Relaxed surfaces of Hf6NiSbAl (P-62c)

Miller indices refer to the conventional cell with roughly a = 7.8 Å, c = 6.9 Å. A slab's termination, or an adsorbate's site, needn't be the most stable one. Unless it was free, the lattice is the bulk crystal's, which may come from another functional.

A (11-20) slab (6 Al, 36 Hf, 6 Ni and 6 Sb atoms), relaxed in r2SCAN with the first 18 atoms held:
54
Lattice="6.8377 0 0 0 13.4918 0 0 0 25.6971" pbc="T T F"
Hf 1.709 0.032 11.395
Hf 5.128 13.46 11.395
Hf 0 2.693 11.76
Hf 3.419 2.693 11.76
Hf 0 10.799 11.76
Hf 3.419 10.799 11.76
Hf 0 6.746 12.53
Hf 3.419 6.746 12.53
Ni 0 0 13.315
Ni 3.419 0 13.315
Sb 1.709 4.497 13.315
Al 5.128 4.497 13.315
Al 1.709 8.995 13.315
Sb 5.128 8.995 13.315
Hf 5.128 1.679 14.248
Hf 1.709 11.813 14.248
Hf 1.709 1.647 14.302
Hf 5.128 11.845 14.302
Hf 1.709 6.724 7.522
Hf 5.128 6.768 7.522
Hf 0.18 4.192 7.989
Hf 3.239 4.192 7.989
Hf 3.598 9.3 7.989
Hf 6.658 9.3 7.989
Hf 0 0 8.885
Hf 3.419 0 8.885
Sb 5.128 2.288 9.283
Sb 1.709 11.204 9.283
Ni 0 6.746 9.425
Ni 3.419 6.746 9.425
Al 1.709 2.255 9.456
Al 5.128 11.237 9.456
Hf 1.709 5.085 10.41
Hf 5.128 5.086 10.415
Hf 1.709 8.406 10.415
Hf 5.128 8.407 10.41
Hf 5.128 6.701 15.279
Hf 1.709 6.791 15.279
Hf 3.436 4.069 15.646
Hf 6.821 4.069 15.646
Hf 0.017 9.423 15.646
Hf 3.402 9.423 15.646
Hf 0 0 16.359
Hf 3.419 0 16.359
Al 1.709 2.253 17.133
Al 5.128 11.239 17.133
Ni 0 6.746 17.287
Ni 3.419 6.746 17.287
Sb 5.128 2.216 17.406
Sb 1.709 11.276 17.406
Hf 1.709 5.108 17.949
Hf 5.128 8.383 17.949
Hf 5.128 5.055 18.025
Hf 1.709 8.437 18.025

A (10-10) slab (4 Al, 24 Hf, 4 Ni and 4 Sb atoms), relaxed in r2SCAN:
36
Lattice="6.8377 0 0 0 7.7895 0 0 0 27.1317" pbc="T T F"
Hf 3.516 1.568 7.639
Hf 6.741 1.568 7.639
Sb 1.709 3.993 7.761
Al 5.128 3.885 8.03
Hf 1.709 6.91 8.398
Hf 5.128 6.933 8.627
Hf 5.128 1.855 10.217
Hf 1.709 1.969 10.165
Hf 0.021 4.668 10.195
Hf 3.398 4.668 10.195
Ni 0.124 7.749 10.18
Ni 3.295 7.749 10.18
Hf 1.709 6.753 11.876
Hf 5.128 6.857 11.852
Al 1.709 3.845 12.436
Sb 5.128 3.884 12.431
Hf 3.446 1.519 12.893
Hf 6.81 1.519 12.893
Hf 0.027 5.414 14.239
Hf 3.391 5.414 14.239
Al 5.128 7.74 14.695
Sb 1.709 7.779 14.701
Hf 5.128 2.859 15.255
Hf 1.709 2.963 15.28
Hf 3.44 0.773 16.936
Hf 6.817 0.773 16.936
Hf 1.709 5.75 16.914
Ni 3.543 3.854 16.952
Ni 6.714 3.854 16.952
Hf 5.128 5.863 16.967
Hf 1.709 3.039 18.505
Hf 5.128 3.016 18.733
Al 1.709 7.78 19.102
Sb 5.128 0.098 19.371
Hf 0.097 5.463 19.493
Hf 3.322 5.463 19.493

A (10-11) slab (6 Al, 36 Hf, 6 Ni and 6 Sb atoms), relaxed in r2SCAN with the first 18 atoms held:
54
Lattice="7.7895 0 0 3.8947 9.6052 0 0 0 28.6676" pbc="T T F"
Hf 9.764 5.932 12.302
Hf 2.34 2.846 12.996
Al 3.895 0.362 13.08
Hf 4.882 4.798 13.452
Ni 3.895 7.171 13.48
Hf 7.004 7.171 13.48
Hf 4.882 9.545 13.508
Al 7.789 4.375 13.88
Hf 6.235 1.891 13.964
Hf 9.764 8.411 14.658
Hf 2.34 5.28 15.397
Sb 3.895 2.796 15.481
Ni 0 0 15.881
Hf 3.109 0 15.881
Hf 8.722 2.396 15.887
Hf 4.827 7.209 15.876
Sb 7.789 6.809 16.282
Hf 6.235 4.325 16.365
Hf 2.045 1.128 7.681
Al 7.807 5.109 8.22
Hf 6.25 7.684 8.326
Ni 3.978 2.299 8.714
Hf 8.7 9.54 8.722
Hf 6.958 2.367 8.795
Hf 4.923 4.74 8.751
Al 3.844 9.099 8.888
Hf 10.095 6.654 9.252
Hf 1.934 3.509 9.744
Hf 2.283 0.338 10.533
Sb 7.775 7.496 10.724
Ni 3.854 4.676 11.038
Hf 4.805 7.064 11.004
Hf 4.824 2.308 11.062
Hf 6.997 4.686 11.06
Sb 7.806 1.923 11.508
Hf 10.152 9.024 11.472
Hf 5.857 1.191 17.094
Al 3.927 5.186 17.812
Hf 10.229 7.697 17.909
Hf 0.963 0.084 18.34
Ni 7.769 2.455 18.274
Hf 8.787 4.85 18.334
Hf 3.163 2.395 18.375
Al 7.784 9.131 18.532
Hf 6.088 6.774 18.901
Hf 5.833 3.647 19.415
Hf 5.948 0.551 20.078
Hf 3.154 4.979 20.43
Hf 8.805 2.51 20.519
Ni 7.779 4.947 20.538
Hf 8.726 7.256 20.55
Sb 3.864 7.876 20.699
Hf 6.475 9.319 20.897
Sb 3.902 2.331 21.363

A (21-30) slab (10 Al, 60 Hf, 10 Ni and 10 Sb atoms), relaxed in r2SCAN with the first 36 atoms held:
90
Lattice="6.8377 0 0 0 20.6091 0 0 0 28.5154" pbc="T T F"
Ni 0 7.36 12.085
Ni 3.419 7.36 12.085
Hf 0 0.588 12.589
Hf 3.419 0.588 12.589
Hf 0 17.071 12.599
Hf 3.419 17.071 12.599
Hf 1.709 9.164 12.744
Hf 5.128 9.185 12.684
Hf 1.709 14.389 12.744
Hf 5.128 14.327 12.755
Al 1.709 2.944 12.935
Sb 5.128 2.944 12.935
Hf 1.709 5.888 13.319
Hf 5.128 5.93 13.366
Hf 0 11.783 13.617
Hf 3.419 11.783 13.617
Sb 1.709 19.137 13.785
Al 5.128 19.137 13.785
Ni 0 14.721 14.635
Ni 3.419 14.721 14.635
Hf 0 3.823 15.149
Hf 3.419 3.823 15.149
Hf 0 7.948 15.139
Hf 3.419 7.948 15.139
Hf 5.128 16.545 15.234
Hf 1.709 1.14 15.293
Hf 5.128 1.078 15.305
Hf 1.709 16.525 15.293
Al 1.709 10.305 15.485
Sb 5.128 10.305 15.485
Hf 1.709 13.249 15.868
Hf 5.128 13.29 15.916
Hf 0 19.143 16.167
Hf 3.419 19.143 16.167
Sb 1.709 5.888 16.335
Al 5.128 5.888 16.335
Hf 1.709 20.255 7.618
Hf 3.552 2.258 7.658
Hf 6.705 2.258 7.658
Hf 5.128 20.298 7.744
Sb 1.709 4.543 8.538
Hf 0.183 17.85 8.612
Hf 3.236 17.85 8.612
Al 5.128 4.346 8.774
Ni 0.102 0.021 9.553
Ni 3.317 0.021 9.553
Hf 5.128 1.751 10.2
Hf 1.709 1.885 10.192
Hf 1.709 7.072 10.207
Hf 5.128 7.058 10.231
Hf 3.573 9.664 10.166
Hf 6.684 9.664 10.166
Sb 5.128 16.216 10.241
Hf 3.423 13.89 10.28
Hf 6.834 13.89 10.28
Al 1.709 16.204 10.413
Hf 1.709 19.139 10.837
Hf 5.128 19.192 10.814
Hf 0.058 4.429 11.074
Hf 3.361 4.429 11.074
Sb 1.709 11.737 11.135
Al 5.128 11.799 11.277
Ni 3.511 1.43 17.198
Ni 6.746 1.43 17.198
Hf 3.424 15.305 17.639
Hf 6.832 15.305 17.639
Hf 0.017 11.166 17.689
Hf 3.402 11.166 17.689
Hf 1.709 3.235 17.766
Hf 5.128 8.429 17.846
Hf 1.709 8.51 17.824
Hf 5.128 3.328 17.855
Al 1.709 17.656 17.963
Sb 5.128 17.683 18.184
Hf 1.709 0.128 18.416
Hf 5.128 0.062 18.572
Hf 3.437 5.906 18.71
Hf 6.819 5.906 18.71
Al 5.128 13.228 18.811
Sb 1.709 13.321 19.071
Ni 0.011 8.847 19.808
Ni 3.408 8.847 19.808
Hf 0.105 2.111 20.101
Hf 3.314 2.111 20.101
Hf 5.128 10.577 20.142
Hf 1.709 10.66 20.214
Al 1.709 4.423 20.491
Sb 5.128 4.445 20.822
Hf 1.709 7.366 20.778
Hf 5.128 7.361 20.856

A (11-22) slab (8 Al, 48 Hf, 8 Ni and 8 Sb atoms), relaxed in r2SCAN with the first 36 atoms held:
72
Lattice="10.3648 0 0 0 13.4918 0 0 0 24.0107" pbc="T T F"
Al 4.055 2.249 10.069
Al 9.237 4.497 10.069
Sb 9.237 8.995 10.069
Sb 4.055 11.243 10.069
Hf 1.168 2.693 10.328
Hf 6.351 4.053 10.328
Hf 6.351 9.439 10.328
Hf 1.168 10.799 10.328
Hf 8.536 1.679 10.685
Hf 3.354 5.067 10.685
Hf 3.313 8.393 10.721
Hf 8.495 11.845 10.721
Hf 5.773 0 10.836
Hf 0.59 6.746 10.836
Ni 0 0 11.354
Hf 2.571 0.032 11.372
Ni 5.182 6.746 11.354
Hf 7.753 6.714 11.372
Sb 6.31 2.249 12.639
Sb 1.128 4.497 12.639
Al 1.128 8.995 12.639
Al 6.31 11.243 12.639
Hf 3.424 2.693 12.898
Hf 8.606 4.053 12.898
Hf 8.606 9.439 12.898
Hf 3.424 10.799 12.898
Hf 0.386 1.647 13.29
Hf 5.568 5.099 13.29
Hf 5.609 8.425 13.254
Hf 0.427 11.813 13.254
Hf 8.028 0 13.405
Hf 2.846 6.746 13.405
Ni 2.255 0 13.923
Ni 7.438 6.746 13.923
Hf 10.009 6.777 13.941
Hf 4.826 13.46 13.941
Sb 1.628 2.327 7.269
Sb 6.81 4.419 7.269
Al 7.035 9.044 7.497
Al 1.853 11.194 7.497
Hf 4.114 9.354 7.906
Hf 9.296 10.884 7.906
Hf 9.187 2.761 7.959
Hf 4.004 3.985 7.959
Hf 1.116 8.411 8.194
Hf 6.298 11.827 8.194
Hf 3.482 0.114 8.319
Hf 6.226 1.632 8.267
Hf 1.043 5.114 8.267
Hf 8.665 6.631 8.319
Ni 8.146 0.005 8.701
Ni 2.963 6.741 8.701
Hf 0.406 0.002 8.824
Hf 5.588 6.744 8.824
Al 8.498 2.245 15.323
Hf 5.533 2.711 15.34
Hf 0.35 4.035 15.34
Al 3.315 4.501 15.323
Hf 0.426 9.432 15.279
Hf 5.608 10.806 15.279
Hf 2.566 1.734 15.732
Hf 7.748 5.012 15.732
Hf 7.762 8.376 15.704
Sb 3.351 9.042 15.668
Sb 8.533 11.196 15.668
Hf 2.58 11.862 15.704
Hf 10.253 0.013 15.75
Hf 5.071 6.733 15.75
Ni 4.471 0.054 16.338
Hf 6.926 0.061 16.29
Hf 1.743 6.685 16.29
Ni 9.654 6.692 16.338
